Relaxed surfaces of Cu3BO5 (P21/c)

Miller indices refer to the conventional cell with roughly a = 3.2 Å, b = 9.3 Å, c = 11.9 Å, beta = 93.5°. A slab's termination, or an adsorbate's site, needn't be the most stable one. Unless it was free, the lattice is the bulk crystal's, which may come from another functional.

A (10-1) slab (12 B, 36 Cu and 60 O atoms), relaxed in r2SCAN:
108
Lattice="9.3514 0 0 0 12.1083 0 0 0 23.8404" pbc="T T F"
O 4.433 4.495 7.374
O 3.497 11.11 7.408
O 5.363 7.983 7.617
Cu 4.509 9.573 7.629
O 3.662 1.736 7.754
Cu 4.808 6.214 7.753
Cu 2.736 4.725 7.91
O 8.002 11.739 7.885
B 2.288 1.79 7.98
O 1.71 3.016 7.976
Cu 4.712 0.243 8.091
B 7.182 10.711 8.11
O 1.531 0.663 8.203
O 7.655 9.429 8.189
O 5.805 10.876 8.306
Cu 4.98 3.031 8.367
Cu 2.186 11.086 8.694
Cu 6.789 7.945 8.806
Cu 0.223 3.766 8.925
O 1.286 5.381 8.854
O 5.713 1.467 8.998
O 8.579 2.259 9.092
Cu 9.121 0.495 9.183
O 6.198 6.202 9.196
O 1.099 8.213 9.198
B 6.925 5.063 9.403
Cu 0.02 6.66 9.399
O 3.037 9.527 9.415
O 6.268 3.858 9.487
O 8.282 5.081 9.59
B 2.407 8.292 9.55
O 0.738 11.036 9.815
Cu 9.106 9.473 9.949
O 3.136 7.216 9.975
O 8.11 7.844 10.076
Cu 7.169 2.266 10.337
Cu 2.389 5.455 10.457
Cu 4.439 10.29 10.64
O 3.435 11.91 10.561
O 7.847 0.439 10.735
O 5.398 8.727 10.784
O 3.538 2.531 10.973
O 1.561 3.773 11.082
B 7.077 11.486 11.103
Cu 4.658 1.023 11.155
B 2.179 2.558 11.183
Cu 4.568 7.09 11.245
O 7.674 10.245 11.214
O 1.441 1.432 11.439
O 5.744 11.595 11.444
Cu 4.788 3.872 11.746
O 5.841 2.254 11.776
O 3.771 5.439 11.752
Cu 2.132 11.816 11.874
Cu 6.808 8.718 11.969
O 8.447 2.986 12.091
Cu 0.113 4.553 12.096
O 1.165 6.172 12.065
O 6.116 6.994 12.404
O 1.068 8.938 12.397
Cu 9.244 1.335 12.598
O 2.998 10.288 12.627
B 6.854 5.868 12.659
Cu 9.333 7.402 12.686
B 2.402 9.047 12.738
O 6.236 4.652 12.759
O 8.214 5.895 12.869
O 3.172 7.985 13.107
O 0.723 11.807 13.058
Cu 9.116 10.244 13.201
O 8.111 8.624 13.28
Cu 7.065 2.971 13.385
Cu 2.495 6.159 13.504
O 3.434 0.582 13.767
O 7.811 1.208 13.866
Cu 4.43 11.061 13.893
O 5.414 9.498 14.027
B 7.082 0.133 14.291
O 3.607 3.346 14.253
Cu 4.696 1.766 14.443
B 2.25 3.363 14.44
O 1.593 4.569 14.355
O 7.713 11.007 14.427
O 5.775 0.212 14.644
O 1.523 2.225 14.647
O 3.904 6.166 14.749
Cu 4.447 7.93 14.659
O 1.038 6.957 14.843
Cu 4.9 4.659 14.918
Cu 2.113 0.481 15.036
O 5.962 3.044 14.988
Cu 6.863 9.448 15.148
Cu 0.304 5.395 15.473
O 1.13 9.658 15.531
O 6.208 7.762 15.639
Cu 0.037 8.183 15.749
B 2.507 9.823 15.73
O 2.979 11.106 15.653
Cu 7.412 3.698 15.932
O 6.387 5.409 15.866
B 6.964 6.635 15.861
O 3.326 8.795 15.955
Cu 0.13 2.212 16.089
O 8.339 6.689 16.086
O 0.686 0.443 16.225
Cu 9.185 10.961 16.213
O 8.174 9.423 16.433
O 9.11 3.932 16.466

A (10-1) slab with Cl added as an adsorbate (12 B, 1 Cl, 36 Cu and 60 O atoms, net moment 1 μB), relaxed in r2SCAN with the first 69 atoms held:
109
Lattice="9.3514 0 0 0 12.1083 0 0 0 23.8404" pbc="T T F"
O 4.433 4.495 6.124
O 3.497 11.11 6.158
O 5.363 7.983 6.367
Cu 4.509 9.573 6.379
O 3.662 1.736 6.504
Cu 4.808 6.214 6.503
O 8.002 11.739 6.635
B 2.288 1.79 6.73
O 1.71 3.016 6.726
Cu 2.736 4.725 6.66
Cu 4.712 0.243 6.841
O 7.655 9.429 6.939
B 7.182 10.711 6.86
O 1.531 0.663 6.953
Cu 4.98 3.031 7.117
O 5.805 10.876 7.056
Cu 2.186 11.086 7.444
O 1.286 5.381 7.604
Cu 6.789 7.945 7.556
O 5.713 1.467 7.748
Cu 0.223 3.766 7.675
O 8.579 2.259 7.842
Cu 9.121 0.495 7.933
O 6.198 6.202 7.946
O 1.099 8.213 7.948
Cu 0.02 6.66 8.149
O 6.268 3.858 8.237
B 6.925 5.063 8.153
O 3.037 9.527 8.165
O 8.282 5.081 8.34
B 2.407 8.292 8.3
O 0.738 11.036 8.565
O 3.136 7.216 8.725
Cu 9.106 9.473 8.699
O 8.11 7.844 8.826
Cu 7.169 2.266 9.087
Cu 2.389 5.455 9.207
O 3.435 11.91 9.311
Cu 4.439 10.29 9.39
O 7.847 0.439 9.485
O 5.398 8.727 9.534
O 3.538 2.531 9.723
O 1.561 3.773 9.832
Cu 4.658 1.023 9.905
B 2.179 2.558 9.933
B 7.077 11.486 9.853
Cu 4.568 7.09 9.995
O 7.674 10.245 9.964
O 1.441 1.432 10.189
O 5.744 11.595 10.194
O 5.841 2.254 10.526
Cu 4.788 3.872 10.496
O 3.771 5.439 10.502
Cu 2.132 11.816 10.624
Cu 6.808 8.718 10.719
O 8.447 2.986 10.841
Cu 0.113 4.553 10.846
O 1.165 6.172 10.815
O 1.068 8.938 11.147
O 6.116 6.994 11.154
Cu 9.244 1.335 11.348
B 6.854 5.868 11.409
Cu 9.333 7.402 11.436
O 2.998 10.288 11.377
O 6.236 4.652 11.509
B 2.402 9.047 11.488
O 8.214 5.895 11.619
O 0.723 11.807 11.808
O 3.172 7.985 11.857
O 8.113 8.625 12.03
Cu 9.116 10.247 11.962
Cu 7.074 2.977 12.148
Cu 2.5 6.154 12.246
O 3.422 0.57 12.493
O 7.837 1.224 12.643
Cu 4.444 11.054 12.618
O 5.431 9.493 12.781
B 7.098 0.142 13.048
O 3.571 3.334 12.99
O 1.57 4.555 13.101
Cu 4.676 1.76 13.159
O 7.731 11.015 13.201
O 5.776 0.214 13.333
B 2.231 3.356 13.254
Cu 4.475 7.915 13.392
O 3.913 6.154 13.486
O 1.532 2.225 13.587
Cu 4.902 4.648 13.631
O 1.048 6.941 13.57
O 5.922 3.032 13.702
Cu 2.168 0.447 13.826
Cu 6.884 9.439 13.899
Cu 0.299 5.392 14.189
O 1.158 9.641 14.302
O 6.245 7.725 14.357
O 3.039 11.053 14.376
Cu 0.061 8.169 14.503
B 2.541 9.783 14.478
O 6.441 5.363 14.563
B 7.001 6.601 14.584
O 3.34 8.738 14.699
O 8.371 6.665 14.839
Cu 0.148 2.116 14.945
Cu 7.278 3.62 14.882
Cu 9.227 10.938 15.017
O 0.825 0.364 15.066
O 9.096 3.942 15.108
O 8.195 9.404 15.184
Cl 7.607 1.673 16.076
